Relaxed structures from a DFT study of the aqueous cleavage of the Si-Si bond of SiH(GeH3)(SiH3)-SiH3 (a cluster model of SiGe) by OH⁻; 3 further explicit waters

They can include metastable forms and fragments. Learned potentials proposed many of the starting structures.

The reactants' complex (1 Ge, 17 H, 4 O and 3 Si atoms, charge -1, singlet), relaxed in B3LYP-D4 in a continuum of water:
25
pbc="F F F"
Si -1.694 1.587 -0.272
Si -1.126 -0.494 0.643
Ge -0.677 -2.098 -1.075
Si -2.935 -1.262 1.924
O 1.459 2.475 1.628
O 1.641 0.921 -2.741
O 2.934 -1.212 0.277
O 2.668 1.308 -0.367
H -2.896 1.416 -1.133
H -0.603 2.157 -1.1
H -2.034 2.556 0.804
H 0.064 -0.359 1.527
H 0.596 -1.744 -1.875
H -0.477 -3.502 -0.467
H -1.862 -2.161 -2.059
H -4.132 -1.425 1.056
H -3.274 -0.301 3.007
H -2.629 -2.578 2.546
H 1.051 1.754 2.128
H 2.043 1.08 -1.821
H 1.135 0.101 -2.645
H 2.839 -0.232 0.022
H 2.423 -1.689 -0.392
H 3.555 1.684 -0.465
H 1.933 2.016 0.852

The products' complex (1 Ge, 17 H, 4 O and 3 Si atoms, charge -1, singlet), relaxed in B3LYP-D4 in a continuum of water:
25
pbc="F F F"
Si 1.532 1.718 -2.112
Si -0.137 0.049 -2.076
Ge 0.989 -2.014 -1.536
Si 1.129 -0.537 2.394
O -2.466 0.601 2.487
O -1.359 0.39 -1.086
O -1.262 2.356 0.631
O -2.337 -1.413 0.531
H 2.163 1.9 -0.774
H 1.001 3.05 -2.525
H 2.622 1.365 -3.068
H -0.563 -0.128 -3.507
H 0.007 -3.179 -1.249
H 1.897 -1.905 -0.286
H 1.909 -2.49 -2.689
H 0.243 -1.702 2.164
H 0.798 0.088 3.699
H 2.542 -0.992 2.422
H -0.335 2.441 0.9
H -2.459 -0.183 1.892
H 0.952 0.455 1.31
H -1.264 1.612 -0.055
H -2.048 1.297 1.932
H -1.614 -2.027 0.728
H -1.94 -0.75 -0.124

An intermediate (1 Ge, 17 H, 4 O and 3 Si atoms, charge -1, singlet), relaxed in B3LYP-D4 in a continuum of water:
25
pbc="F F F"
Si 2.024 1.274 -1.208
Si 0.529 -0.196 -0.186
Ge 1.212 -1.748 -2.544
Si 1.53 -2.031 0.85
O -3.946 1.553 1.565
O -0.121 0.747 1.171
O -1.726 2.829 0.363
O -2.199 -0.466 2.501
H 1.585 1.668 -2.576
H 3.37 0.648 -1.321
H 2.21 2.551 -0.448
H -0.801 -0.39 -0.812
H 0.518 -3.174 -2.634
H 2.638 -2.161 -3.11
H 0.613 -1.132 -3.88
H 0.817 -3.304 0.551
H 1.568 -1.919 2.342
H 2.941 -2.18 0.399
H -1.739 2.784 -0.605
H -3.439 0.793 1.925
H 0.532 1.061 1.817
H -1.11 2.106 0.64
H -3.258 2.072 1.095
H -1.421 -0.062 2.042
H -2.326 -1.322 2.065

An intermediate (1 Ge, 17 H, 4 O and 3 Si atoms, charge -1, singlet), relaxed in B3LYP-D4 in a continuum of water:
25
pbc="F F F"
Si -1.374 0.085 2.699
Si -1.251 -0.375 0.396
Ge -2.04 1.504 -0.856
Si 1.94 -1.901 2.379
O 0.787 0.999 -3.698
O 1.691 1.469 -1.141
O 0.59 -1.666 -2.713
O 0.321 -0.685 -0.079
H -1.14 -1.107 3.555
H -0.395 1.14 3.072
H -2.739 0.6 3.005
H -2.124 -1.544 0.088
H -1.981 1.248 -2.378
H -3.507 1.815 -0.487
H -1.199 2.762 -0.555
H 1.354 -3.135 3.053
H 3.382 -2.382 2.267
H 2.098 -1.036 3.622
H 1.108 1.262 -2.8
H 1.282 2.255 -0.749
H 1.238 0.709 -0.703
H 0.525 -1.419 -1.766
H 0.649 -0.797 -3.166
H 0.913 -1.109 0.68
H -0.132 1.308 -3.724
